Relaxed surfaces of Mg2SbInTe2 (R3m)

Miller indices refer to the conventional cell with roughly a = 4.5 Å, c = 32.5 Å. A slab's termination, or an adsorbate's site, needn't be the most stable one. Unless it was free, the lattice is the bulk crystal's, which may come from another functional.

A (01-12) slab (4 In, 8 Mg, 4 Sb and 8 Te atoms), relaxed in r2SCAN+rVV10 with the first 10 atoms held:
24
Lattice="4.4817 0 0 0 11.3694 0 0 0 28.4451" pbc="T T F"
Sb 2.241 1.969 11.583
Te 0 9.188 11.941
Mg 2.241 6.789 12.709
In 0 2.644 13.069
Te 0 5.413 13.716
Mg 0 9.746 14.729
Sb 0 1.086 15.362
Te 2.241 8.305 15.721
Mg 0 5.906 16.489
In 2.241 1.761 16.848
Sb 0 2.986 7.411
Mg 0 0.309 7.926
Te 2.241 9.927 8.276
In 2.241 3.276 9.053
Mg 0 7.755 9.444
Te 2.241 6.16 9.915
Mg 2.241 10.647 10.993
Te 2.241 4.479 17.391
Mg 2.241 8.841 18.484
Te 0 7.37 19.236
Sb 2.241 0.255 19.306
Mg 2.241 5.163 20.064
In 0 1.61 20.191
Te 0 4.017 21.438

A (11-20) slab (5 In, 10 Mg, 5 Sb and 10 Te atoms), relaxed in r2SCAN+rVV10 with the first 6 atoms held:
30
Lattice="7.7625 0 0 2.5875 11.0711 0 0 0 23.3034" pbc="T T F"
Mg 7.763 0.147 11.652
Sb 7.763 2.93 11.652
In 2.588 3.925 11.652
Te 2.588 6.769 11.652
Mg 7.763 7.879 11.652
Te 5.175 10.04 11.652
Sb 7.452 2.943 6.709
Te 2.319 6.891 6.971
Te 5.205 9.769 7.361
In 1.951 4.219 7.587
Mg 0.539 0.495 7.686
Mg 7.731 8.117 7.843
Mg 3.836 7.842 9.186
Sb 3.78 2.967 9.297
In 6.498 3.722 9.255
Mg 3.769 0.161 9.419
Te 9.019 10.198 9.4
Te 6.331 6.565 9.57
Te 6.331 6.565 13.733
Mg 3.769 0.161 13.885
Te 9.019 10.198 13.903
Sb 3.78 2.967 14.007
In 6.498 3.722 14.049
Mg 3.836 7.842 14.117
Mg 7.731 8.117 15.46
Mg 0.539 0.495 15.618
In 1.951 4.219 15.716
Te 5.205 9.769 15.942
Te 2.319 6.891 16.332
Sb 7.452 2.943 16.595

A (01-12) slab (8 In, 16 Mg, 8 Sb and 16 Te atoms), relaxed in r2SCAN+rVV10 with the first 22 atoms held:
48
Lattice="8.9634 0 0 0 11.3694 0 0 0 29.4576" pbc="T T F"
Mg 2.241 8.863 11.962
Mg 6.723 8.863 11.962
Sb 2.241 0.203 12.595
Sb 6.723 0.203 12.595
Te 0 7.421 12.954
Te 4.482 7.421 12.954
Mg 2.241 5.023 13.722
Mg 6.723 5.023 13.722
In 0 0.878 14.082
In 4.482 0.878 14.082
Te 0 3.647 14.729
Te 4.482 3.647 14.729
Mg 0 7.979 15.741
Mg 4.482 7.979 15.741
Sb 0 10.689 16.375
Sb 4.482 10.689 16.375
Te 2.241 6.538 16.733
Te 6.723 6.538 16.733
Mg 0 4.139 17.501
Mg 4.482 4.139 17.501
In 2.241 11.364 17.861
In 6.723 11.364 17.861
Te 0 3.058 7.021
Sb 4.482 1.501 8.263
Mg 0 9.696 8.847
Mg 4.482 10.191 8.823
Sb 0 1.148 9.026
Te 2.411 8.348 9.192
Te 6.553 8.348 9.192
Mg 0 4.351 9.4
In 2.526 1.702 10.23
In 6.437 1.702 10.23
Mg 4.482 6.245 10.276
Te 2.32 4.513 10.917
Te 6.643 4.513 10.917
Te 2.234 2.735 18.345
Te 6.73 2.735 18.345
Mg 2.121 7.317 19.46
Mg 6.842 7.317 19.46
Te 4.482 5.88 20.229
Te 0 5.488 20.347
Sb 1.991 10.024 20.383
Sb 6.973 10.024 20.383
Mg 2.595 3.782 20.837
Mg 6.368 3.782 20.837
In 4.482 11.071 20.939
In 0 0.81 21.124
Te 4.482 2.221 22.247

A (11-23) slab (5 In, 10 Mg, 5 Sb and 10 Te atoms), relaxed in r2SCAN+rVV10 with the first 10 atoms held:
30
Lattice="7.7625 0 0 -1.2938 11.2956 0 0 0 24.8928" pbc="T T F"
Te 6.469 5.301 10.914
Mg 3.881 6.389 11.134
Te 1.294 8.507 11.563
Mg 6.469 9.661 11.796
Sb 0 1.093 12.348
In 2.588 2.069 12.546
Te 2.588 4.856 13.11
Mg 0 5.944 13.33
Te 5.175 8.063 13.759
Mg 2.588 9.217 13.993
Te 0.917 9.085 7.365
Sb 7.454 2.109 7.615
Mg -1.115 10.695 8.123
In 2.05 2.963 8.725
Te 2.717 5.618 8.688
Mg 0.34 7.007 9.167
Mg 2.479 9.993 9.419
Te 5.031 8.891 9.578
Sb 3.882 1.431 10.155
In 6.476 2.518 10.205
Sb 3.919 0.654 14.607
In 6.603 1.458 14.861
Te 6.506 4.334 15.275
Mg 3.975 5.386 15.397
Mg -1.025 9.399 15.697
Te 1.261 7.85 16.03
In 2.192 1.486 16.584
Mg 0.776 5.278 16.733
Sb 7.541 0.356 17.277
Te 2.937 4.021 17.667

A (11-26) slab (5 In, 10 Mg, 5 Sb and 10 Te atoms), relaxed in r2SCAN+rVV10 with the first 12 atoms held:
30
Lattice="7.7625 0 0 2.5875 11.9438 0 0 0 24.3521" pbc="T T F"
Te 6.469 2.07 10.314
Mg 3.881 3.099 10.731
Sb 2.588 9.614 10.951
In 5.175 10.537 11.324
Te 1.294 5.102 11.542
Mg 6.469 6.194 11.984
Te 2.588 1.229 12.391
Mg 7.763 2.259 12.808
Sb 6.469 8.774 13.028
In 9.056 9.696 13.401
Te 5.175 4.262 13.619
Mg 2.588 5.353 14.061
Te 8.781 6.44 7.517
In 1.463 0.114 8.184
Te 2.634 2.636 8.191
Mg 6.642 7.704 8.497
Sb 6.42 10.477 8.71
Mg 8.167 4.081 8.958
In 9.108 11.413 9.155
Te 4.995 5.82 9.649
Mg 2.482 7.024 9.778
Te 6.299 0.405 14.409
Mg 3.671 1.274 14.915
Sb 2.431 7.894 15.299
Mg 7.014 5.247 15.528
Te 1.331 3.346 15.599
In 5.502 8.79 15.708
Mg 0.614 0.713 16.061
Te 5.407 11.447 16.899
Sb 7.786 7.478 17.013
